Relaxed structures from a DFT study of Cu on Ga's site at the As core of the 30° Shockley partial in GaAs (F-43m)

They can include metastable forms and reference structures, such as a clean host or a free molecule. Learned potentials proposed many of the starting structures, and made any amorphous part.

The defect in the dipole's cell (As288CuGa287, charge -2), relaxed in r2SCAN:
576
Lattice="21.4436 -19.6645 0.9696 20.3312 19.6645 -0.8532 0 0 16.0337" pbc="T T T"
As 12.493 9.407 -0.366
Ga 28.723 10.234 -0.283
As 17.184 6.121 -0.192
As 24.147 6.122 -0.154
Ga 19.501 6.933 -0.156
Ga 26.453 6.939 -0.205
As 19.484 9.389 -0.166
As 26.426 9.39 -0.208
Ga 14.826 10.214 -0.239
Ga 21.799 10.204 -0.158
As 14.856 12.677 -0.208
Ga 24.209 3.669 -0.1
As 21.804 12.659 -0.12
Ga 17.187 13.488 -0.133
Ga 24.115 13.479 -0.147
As 24.14 15.93 -0.069
Ga 22.014 0.396 0.042
As 17.253 15.944 -0.045
Ga 19.585 16.778 -0.017
Ga 15.14 0.371 0.061
Ga 26.859 -2.857 0.234
Ga 13.001 -2.858 0.306
As 31.643 -3.582 0.393
Ga 10.731 -6.274 0.474
Ga 31.624 -6.065 0.492
As 10.769 -3.876 0.48
As 8.395 -7.002 0.6
Ga 6.106 -2.897 0.725
Ga 34 -2.805 0.86
As 6.128 -0.431 0.879
Ga 3.903 0.439 0.979
As 41.226 -0.423 1.102
Ga 38.938 0.412 1.161
As 4.225 2.883 1.206
As 34.163 -0.362 1.28
Ga 6.6 3.674 1.255
As 6.643 6.138 1.368
Ga 34.489 3.751 1.506
As 34.527 6.193 1.536
Ga 8.991 6.926 1.543
Ga 11.329 10.253 1.611
As 11.419 2.784 1.65
As 32.189 2.998 1.675
As 13.682 6.118 1.707
Ga 29.907 7.001 1.673
As 29.891 9.438 1.696
As 9.578 -0.621 1.768
Ga 13.726 3.651 1.768
Ga 27.675 3.681 1.849
As 27.62 6.136 1.79
Ga 16.005 6.935 1.795
As 15.997 9.396 1.779
As 22.959 9.387 1.842
Ga 18.32 10.209 1.835
Ga 25.269 10.204 1.806
As 25.265 12.653 1.839
As 18.42 2.85 1.897
As 25.378 2.856 1.907
Ga 20.728 3.664 1.914
As 20.673 6.119 1.857
Ga 22.984 6.934 1.851
As 18.338 12.667 1.874
Ga 20.659 13.486 1.895
As 23.217 -0.421 2.044
As 30.042 -0.405 1.953
Ga 11.794 0.357 2.026
Ga 25.515 0.403 2.006
As 20.71 15.942 1.98
Ga 23.029 16.774 1.963
As 16.277 -0.421 2.108
Ga 18.564 0.399 2.07
As 18.732 -16.789 2.209
Ga 21.046 -15.959 2.176
As 21.042 -3.686 2.187
Ga 16.403 -2.868 2.221
Ga 23.352 -2.871 2.189
As 21.111 -13.504 2.251
Ga 16.5 -12.666 2.312
Ga 23.434 -12.688 2.26
As 16.503 -10.218 2.334
As 23.453 -10.23 2.288
Ga 18.812 -9.404 2.29
Ga 25.78 -9.417 2.33
As 18.789 -6.953 2.272
As 25.769 -6.958 2.304
Ga 21.1 -6.138 2.256
As 14.118 -3.715 2.31
As 28.051 -3.676 2.282
Ga 30.372 -2.818 2.319
Ga 14.16 -6.155 2.357
Ga 28.094 -6.133 2.375
Ga 9.566 -2.993 2.41
Ga 32.169 0.657 2.377
As 30.449 -10.256 2.48
Ga 11.876 -9.43 2.469
As 11.862 -6.993 2.497
As 32.793 -6.932 2.533
Ga 7.237 -6.194 2.619
As 7.257 -3.756 2.675
Ga 35.135 -6.149 2.755
As 35.191 -3.69 2.843
Ga 7.513 0.396 2.754
Ga 37.547 -2.889 2.938
As 2.826 -0.425 2.986
Ga 0.548 0.419 3.043
As 37.79 -0.435 3.148
Ga 35.508 0.369 3.245
As 7.8 2.82 3.259
As 35.616 2.859 3.461
Ga 10.185 3.568 3.58
As 10.164 6.063 3.583
Ga 33.379 6.994 3.562
As 12.493 9.401 3.643
Ga 31.082 3.85 3.69
As 31.049 6.264 3.681
Ga 12.492 6.92 3.686
Ga 28.737 10.23 3.722
As 14.918 2.843 3.829
As 28.839 2.864 3.841
As 17.183 6.118 3.818
Ga 26.461 6.95 3.8
As 19.487 9.39 3.842
As 26.432 9.4 3.799
Ga 14.824 10.216 3.771
As 14.846 12.681 3.804
As 21.912 2.852 3.928
Ga 17.239 3.659 3.884
Ga 24.212 3.67 3.906
As 24.156 6.124 3.852
Ga 19.502 6.932 3.854
Ga 21.804 10.208 3.85
As 21.817 12.666 3.886
Ga 17.178 13.487 3.881
Ga 24.133 13.489 3.86
As 24.185 15.947 3.935
Ga 22.059 0.4 4.041
Ga 28.911 0.383 3.977
As 17.234 15.944 3.975
Ga 19.563 16.774 3.998
As 19.771 -0.42 4.062
As 26.626 -0.42 4.054
Ga 15.048 0.394 4.079
As 22.186 -16.783 4.175
Ga 17.58 -15.963 4.231
Ga 24.52 -15.957 4.184
As 17.581 -3.694 4.218
As 24.531 -3.692 4.217
Ga 19.878 -2.871 4.185
As 12.726 -0.442 4.185
As 17.642 -13.505 4.298
As 24.589 -13.5 4.269
Ga 19.953 -12.684 4.264
Ga 26.926 -12.691 4.329
As 19.968 -10.228 4.291
As 26.954 -10.226 4.35
Ga 22.285 -9.412 4.288
As 15.332 -6.97 4.343
As 22.267 -6.958 4.269
Ga 17.633 -6.142 4.281
Ga 24.587 -6.146 4.293
Ga 12.947 -2.884 4.299
Ga 26.847 -2.864 4.25
As 13.05 -10.237 4.44
Ga 15.353 -9.412 4.354
As 29.298 -6.931 4.407
As 31.659 -3.58 4.398
Ga 29.289 -9.407 4.456
Ga 10.677 -6.133 4.492
Ga 31.629 -6.065 4.498
As 10.639 -3.662 4.506
As 8.387 -6.99 4.608
Ga 6.179 -2.9 4.725
As 6.417 -0.437 4.827
Ga 34.04 -2.843 4.853
Ga 4.096 0.413 4.945
Ga 32.255 0.652 4.858
As 41.15 -0.425 5.136
Ga 38.865 0.415 5.206
As 4.255 2.872 5.203
As 34.379 -0.429 5.275
Ga 6.612 3.668 5.26
As 6.652 6.134 5.365
Ga 34.51 3.756 5.486
As 34.535 6.196 5.546
As 32.227 2.977 5.638
Ga 8.996 6.921 5.551
Ga 11.329 10.253 5.619
As 11.383 2.779 5.705
As 13.673 6.106 5.726
Ga 29.902 7.01 5.712
As 29.891 9.445 5.718
Ga 13.721 3.635 5.804
Ga 27.666 3.686 5.827
As 27.615 6.141 5.799
Ga 16.003 6.927 5.807
As 15.995 9.391 5.786
Ga 18.321 10.204 5.843
Ga 25.269 10.2 5.816
As 30.242 -0.348 5.946
As 18.433 2.853 5.909
As 25.372 2.857 5.917
Ga 20.741 3.666 5.922
As 20.678 6.12 5.864
Ga 22.988 6.934 5.856
As 22.959 9.387 5.85
As 25.26 12.649 5.853
As 18.342 12.663 5.878
Ga 20.663 13.486 5.898
Ga 18.591 0.402 6.037
Ga 25.482 0.403 6.046
As 20.72 15.942 5.977
Ga 23.039 16.781 5.956
As 16.304 -0.424 6.055
As 23.196 -0.424 6.074
As 18.716 -16.786 6.222
Ga 21.035 -15.957 6.189
As 21.043 -3.689 6.204
Ga 16.411 -2.875 6.209
Ga 23.351 -2.874 6.203
As 21.104 -13.501 6.262
Ga 16.507 -12.667 6.319
Ga 23.427 -12.68 6.271
As 16.508 -10.221 6.349
As 23.453 -10.222 6.297
Ga 18.815 -9.405 6.302
Ga 25.781 -9.409 6.342
As 18.791 -6.955 6.288
As 25.777 -6.948 6.313
Ga 14.166 -6.16 6.348
Ga 21.101 -6.141 6.269
As 14.121 -3.713 6.287
As 28.074 -3.655 6.286
Ga 30.4 -2.781 6.317
Ga 11.639 0.373 6.26
Ga 11.879 -9.437 6.445
As 11.868 -7 6.443
Ga 28.104 -6.118 6.381
As 30.452 -10.261 6.485
As 32.789 -6.932 6.543
Ga 7.234 -6.207 6.639
Ga 9.535 -3.005 6.635
As 7.231 -3.77 6.722
Ga 35.129 -6.148 6.774
As 35.175 -3.687 6.878
As 2.874 -0.417 6.923
Ga 37.526 -2.878 6.959
Ga 0.587 0.419 6.997
Ga 7.36 0.429 6.957
As 37.704 -0.417 7.205
As 9.528 -0.614 7.266
Ga 35.41 0.447 7.336
As 7.768 2.852 7.291
As 35.599 2.904 7.482
Ga 10.171 3.589 7.644
As 10.156 6.077 7.599
Ga 33.372 7.001 7.57
Ga 31.083 3.733 7.676
As 31.069 6.184 7.679
Ga 12.489 6.926 7.704
As 12.493 9.405 7.651
Ga 28.725 10.231 7.734
As 14.943 2.846 7.846
As 28.811 2.888 7.839
As 17.191 6.128 7.828
Ga 26.454 6.94 7.812
As 26.427 9.391 7.81
Ga 14.827 10.212 7.78
As 14.855 12.676 7.809
Ga 28.998 0.443 7.912
As 21.909 2.85 7.942
Ga 17.252 3.673 7.894
Ga 24.212 3.67 7.917
As 24.149 6.123 7.864
Ga 19.509 6.937 7.862
As 19.487 9.393 7.851
Ga 21.803 10.207 7.859
As 21.808 12.662 7.896
Ga 17.187 13.487 7.884
Ga 24.119 13.481 7.871
As 24.144 15.934 7.947
As 26.699 -0.407 8.033
As 17.253 15.944 7.971
Ga 19.585 16.777 8
As 19.726 -0.417 8.079
Ga 15.215 0.402 8.068
Ga 22.023 0.397 8.059
As 22.196 -16.784 8.174
Ga 17.58 -15.958 8.249
Ga 24.531 -15.96 8.185
As 17.564 -3.687 8.228
As 24.542 -3.685 8.226
Ga 19.864 -2.868 8.193
As 12.969 -0.456 8.15
As 17.641 -13.501 8.312
As 24.593 -13.502 8.268
Ga 19.953 -12.682 8.276
Ga 26.931 -12.701 8.335
As 19.972 -10.227 8.302
Ga 22.288 -9.41 8.3
As 22.274 -6.955 8.279
Ga 17.62 -6.138 8.289
Ga 24.594 -6.14 8.301
Ga 12.999 -2.913 8.309
Ga 26.86 -2.856 8.252
As 26.955 -10.232 8.355
Ga 15.341 -9.41 8.36
As 15.316 -6.964 8.353
As 29.294 -6.932 8.413
As 31.642 -3.582 8.409
As 13.029 -10.216 8.452
Ga 29.287 -9.408 8.461
Ga 10.737 -6.293 8.495
Ga 31.623 -6.065 8.508
As 10.763 -3.888 8.509
As 8.397 -7.002 8.619
Ga 6.112 -2.896 8.747
Ga 33.999 -2.805 8.877
As 6.155 -0.424 8.893
Ga 3.916 0.44 8.991
As 41.225 -0.423 9.12
Ga 38.937 0.412 9.179
As 4.229 2.884 9.223
As 34.161 -0.362 9.297
Ga 6.602 3.677 9.298
As 6.644 6.141 9.385
Ga 34.488 3.752 9.524
As 34.527 6.193 9.555
Ga 8.991 6.935 9.569
Ga 11.329 10.256 9.628
As 11.422 2.793 9.709
As 32.189 2.998 9.692
As 13.685 6.124 9.733
Ga 29.907 7.003 9.691
As 29.893 9.44 9.715
As 9.612 -0.612 9.792
Ga 13.733 3.658 9.816
As 27.621 6.138 9.808
Ga 16.009 6.939 9.819
As 15.999 9.4 9.798
Ga 25.271 10.206 9.824
As 18.426 2.854 9.925
As 25.379 2.857 9.926
Ga 20.734 3.667 9.933
Ga 27.675 3.682 9.866
As 20.676 6.122 9.876
Ga 22.987 6.936 9.869
As 22.961 9.39 9.86
Ga 18.322 10.211 9.853
As 18.34 12.669 9.891
As 25.267 12.656 9.856
Ga 20.66 13.487 9.912
As 30.042 -0.405 9.97
Ga 25.515 0.404 10.025
As 20.713 15.943 9.996
Ga 23.032 16.776 9.981
As 16.278 -0.414 10.131
As 23.217 -0.42 10.064
Ga 11.825 0.371 10.134
Ga 18.567 0.403 10.081
As 18.732 -16.789 10.226
Ga 21.046 -15.959 10.194
As 21.042 -3.685 10.208
Ga 16.402 -2.864 10.229
Ga 23.352 -2.871 10.208
As 21.11 -13.503 10.269
Ga 16.5 -12.666 10.33
Ga 23.434 -12.688 10.28
As 23.453 -10.23 10.306
Ga 18.813 -9.403 10.308
Ga 25.78 -9.417 10.349
As 18.79 -6.953 10.292
As 25.769 -6.958 10.322
Ga 21.1 -6.137 10.274
As 14.117 -3.705 10.33
As 28.052 -3.676 10.3
Ga 30.372 -2.818 10.336
As 16.504 -10.218 10.354
Ga 14.16 -6.148 10.367
Ga 28.094 -6.133 10.392
Ga 32.169 0.658 10.394
As 30.449 -10.251 10.491
Ga 11.877 -9.426 10.489
As 11.863 -6.987 10.524
As 32.793 -6.93 10.547
Ga 9.575 -2.995 10.453
Ga 7.241 -6.191 10.64
As 7.262 -3.751 10.696
Ga 35.135 -6.148 10.771
Ga 7.521 0.418 10.782
As 35.191 -3.689 10.859
Ga 37.548 -2.888 10.954
As 2.838 -0.424 10.999
Ga 0.556 0.419 11.056
As 37.79 -0.434 11.165
Ga 35.508 0.37 11.262
As 7.826 2.835 11.28
As 35.617 2.859 11.478
As 10.163 6.084 11.593
Ga 33.379 6.998 11.58
Ga 10.227 3.593 11.683
Ga 31.082 3.851 11.707
As 31.05 6.266 11.698
Ga 12.49 6.933 11.713
As 12.495 9.412 11.659
Ga 28.738 10.237 11.74
As 17.184 6.121 11.839
Ga 26.461 6.952 11.818
As 26.433 9.403 11.817
Ga 14.825 10.222 11.79
As 14.848 12.686 11.82
As 14.912 2.844 11.862
As 21.911 2.852 11.948
As 28.839 2.864 11.858
Ga 17.225 3.661 11.906
Ga 24.211 3.671 11.924
As 24.156 6.125 11.87
Ga 19.501 6.934 11.872
As 19.488 9.392 11.859
Ga 21.804 10.21 11.868
As 21.818 12.667 11.903
Ga 17.18 13.49 11.898
Ga 24.133 13.49 11.879
Ga 28.911 0.383 11.995
As 17.236 15.946 11.991
As 24.187 15.947 11.952
Ga 19.566 16.775 12.014
As 19.759 -0.417 12.081
As 26.626 -0.42 12.073
Ga 14.994 0.38 12.09
Ga 22.05 0.4 12.058
As 22.188 -16.783 12.191
Ga 17.58 -15.962 12.249
Ga 24.522 -15.958 12.204
As 17.571 -3.686 12.236
As 24.53 -3.692 12.236
Ga 19.869 -2.868 12.201
As 17.642 -13.504 12.317
As 24.591 -13.5 12.286
Ga 19.953 -12.683 12.282
As 19.967 -10.227 12.309
Ga 22.285 -9.411 12.306
As 22.266 -6.957 12.288
Ga 17.627 -6.134 12.296
Ga 24.587 -6.146 12.311
Ga 26.846 -2.865 12.268
Ga 12.946 -2.8 12.304
As 12.69 -0.38 12.293
Ga 26.93 -12.693 12.353
As 26.955 -10.227 12.367
Ga 15.35 -9.402 12.37
As 15.326 -6.959 12.36
As 29.299 -6.93 12.422
As 31.66 -3.58 12.415
As 13.05 -10.234 12.459
Ga 29.29 -9.406 12.473
Ga 10.675 -6.098 12.516
Ga 31.63 -6.064 12.514
As 8.392 -6.983 12.629
As 10.647 -3.629 12.551
Ga 6.181 -2.897 12.751
As 6.426 -0.438 12.849
Ga 34.041 -2.842 12.87
Ga 32.255 0.653 12.877
Ga 4.109 0.413 12.961
As 41.154 -0.424 13.148
Ga 38.868 0.415 13.221
As 4.257 2.871 13.219
As 34.379 -0.428 13.292
Ga 6.619 3.655 13.286
As 6.658 6.128 13.382
Ga 34.51 3.757 13.502
As 34.535 6.197 13.562
Ga 9.001 6.928 13.568
Ga 11.329 10.257 13.637
As 11.367 2.674 13.694
As 32.227 2.978 13.655
As 13.674 6.107 13.739
Ga 29.901 7.013 13.728
As 29.89 9.448 13.734
Ga 13.632 3.626 13.806
Ga 27.666 3.686 13.844
As 27.615 6.142 13.816
Ga 15.994 6.932 13.824
As 15.997 9.396 13.803
Ga 25.266 10.2 13.833
As 18.424 2.851 13.927
As 25.371 2.856 13.934
Ga 20.731 3.664 13.94
As 20.675 6.119 13.882
Ga 22.985 6.932 13.874
As 22.957 9.385 13.867
Ga 18.321 10.208 13.86
As 25.258 12.646 13.871
As 18.344 12.665 13.895
Ga 20.664 13.487 13.915
As 30.242 -0.348 13.964
As 20.721 15.944 13.994
Ga 23.04 16.782 13.973
As 16.277 -0.416 14.076
As 23.189 -0.423 14.09
Ga 18.563 0.398 14.056
Ga 25.477 0.402 14.062
As 18.718 -16.786 14.239
Ga 21.037 -15.957 14.205
As 21.036 -3.686 14.221
Ga 16.387 -2.861 14.225
Ga 23.345 -2.873 14.219
As 21.106 -13.501 14.278
Ga 16.506 -12.662 14.336
Ga 23.429 -12.68 14.288
As 23.454 -10.223 14.314
Ga 18.813 -9.401 14.319
As 18.786 -6.95 14.305
As 25.777 -6.949 14.33
Ga 21.097 -6.138 14.285
As 14.099 -3.691 14.3
As 28.075 -3.657 14.304
Ga 30.401 -2.781 14.334
Cu 11.583 0.361 14.277
As 16.505 -10.215 14.365
Ga 25.783 -9.41 14.359
Ga 14.158 -6.132 14.362
Ga 28.106 -6.119 14.399
As 30.452 -10.256 14.502
Ga 11.876 -9.426 14.461
As 11.865 -6.99 14.459
As 32.79 -6.929 14.56
Ga 7.228 -6.2 14.656
As 7.236 -3.77 14.743
Ga 9.518 -2.919 14.678
Ga 35.13 -6.146 14.791
As 35.176 -3.686 14.895
As 2.876 -0.416 14.936
Ga 37.528 -2.877 14.976
Ga 0.589 0.419 15.011
Ga 7.395 0.377 14.997
As 37.707 -0.417 15.22
As 9.593 -0.545 15.268
As 7.767 2.827 15.306
Ga 35.412 0.446 15.352
As 35.6 2.904 15.498
Ga 10.181 3.578 15.573
As 10.153 6.075 15.613
Ga 33.371 7.002 15.585
Ga 31.083 3.733 15.692
As 31.069 6.185 15.695
Ga 12.482 6.928 15.707
As 14.916 2.827 15.836
Ga 28.997 0.443 15.928
As 28.811 2.888 15.855
Ga 17.218 3.661 15.903
As 26.698 -0.408 16.048
As 21.906 2.849 15.957
As 12.904 -0.452 16.082
As 19.716 -0.417 16.095
As 22.197 -16.784 16.19
Ga 24.531 -15.961 16.199
As 17.553 -3.683 16.242
As 24.54 -3.685 16.241
Ga 19.854 -2.867 16.21
Ga 17.581 -15.957 16.264
As 17.641 -13.5 16.327
As 24.595 -13.503 16.284
Ga 19.953 -12.682 16.292
Ga 26.935 -12.703 16.347
As 19.971 -10.226 16.317
Ga 22.288 -9.409 16.315
As 22.273 -6.954 16.294
Ga 17.614 -6.132 16.307
Ga 24.593 -6.14 16.317
As 26.956 -10.234 16.372
Ga 15.337 -9.402 16.377
As 15.309 -6.955 16.366
As 29.295 -6.934 16.432
As 13.028 -10.215 16.465
Ga 29.289 -9.41 16.48
